Relaxed structures: Fm-3m BaTe(100) on P2/c ScTaO4(010)

1 cell of BaTe(100) on 1 of ScTaO4(010), with [01-1] along [100]; the film is strained by +3.1% and −3.5% in the plane and +0.3% along its normal. The learned potential PET-MAD placed the film on the substrate, for up to three pairs of terminations. DFT then relaxed up to 6 Å on each side of the interface, with the rest of the substrate held and the rest of the film rigid, and the same atoms of each slab alone.

The interface (6 Ba, 32 O, 8 Sc, 8 Ta and 6 Te atoms), relaxed in r2SCAN+rVV10:
60
Lattice="4.8034 0 0 0.1299 5.1068 0 0 0 56" pbc="T T F"
O 3.561 0.28 7.286
O 1.292 2.287 7.285
Sc 4.893 3.837 7.895
Ta 2.425 1.281 8.373
O 3.543 2.829 8.905
O 1.44 4.843 8.91
O 3.469 0.292 10.059
O 1.389 2.269 10.057
Ta 2.499 3.831 10.517
Sc 0.033 1.276 11.276
O 3.742 3.024 11.673
O 1.253 4.637 11.674
O 3.681 0.482 12.951
O 1.187 2.072 12.951
Sc 0.097 3.83 13.306
Ta 2.434 1.277 14.131
O 3.522 2.881 14.54
O 1.476 4.779 14.54
O 3.458 0.328 15.737
O 1.411 2.226 15.737
Ta 2.499 3.83 16.145
Sc 0.032 1.277 16.97
O 3.746 3.035 17.325
O 1.252 4.625 17.325
O 3.681 0.482 18.626
O 1.187 2.072 18.626
Sc 0.097 3.83 18.982
Ta 2.434 1.277 19.806
O 3.522 2.881 20.215
O 1.476 4.779 20.215
O 3.458 0.328 21.412
O 1.411 2.226 21.412
Ta 2.499 3.83 21.821
Sc 0.032 1.277 22.645
O 3.746 3.035 23.001
O 1.252 4.625 23.001
O 3.68 0.481 24.303
O 1.189 2.072 24.303
Sc 0.097 3.83 24.651
Ta 2.434 1.277 25.475
O 3.515 2.878 25.862
O 1.483 4.782 25.862
O 3.496 0.337 27.115
O 1.372 2.216 27.115
Ta 2.499 3.83 27.483
Sc 0.033 1.277 28.31
O 3.618 2.948 28.682
O 1.381 4.712 28.682
Ba 2.498 3.83 31.099
Te 4.835 1.276 31.298
Ba 4.834 1.275 34.737
Te 2.497 3.829 34.691
Te 4.833 1.275 38.218
Ba 2.497 3.828 38.218
Ba 4.833 1.275 41.739
Te 2.497 3.828 41.739
Te 0.033 1.279 45.239
Ba 2.504 3.834 45.261
Ba 0.038 1.279 48.66
Te 2.502 3.833 48.742

The strained slab of Fm-3m BaTe(100) alone (6 Ba and 6 Te atoms), relaxed in r2SCAN+rVV10:
12
Lattice="4.8034 0 0 0.1299 5.1068 0 0 0 30.72" pbc="T T F"
Te 0.034 1.278 6.595
Ba 2.501 3.829 6.674
Ba 0.032 1.274 10.078
Te 2.497 3.829 10.099
Te 4.83 1.273 13.601
Ba 2.493 3.826 13.601
Ba 4.83 1.273 17.122
Te 2.493 3.826 17.122
Te 4.833 1.277 20.622
Ba 2.5 3.832 20.644
Ba 0.035 1.276 24.043
Te 2.499 3.831 24.125
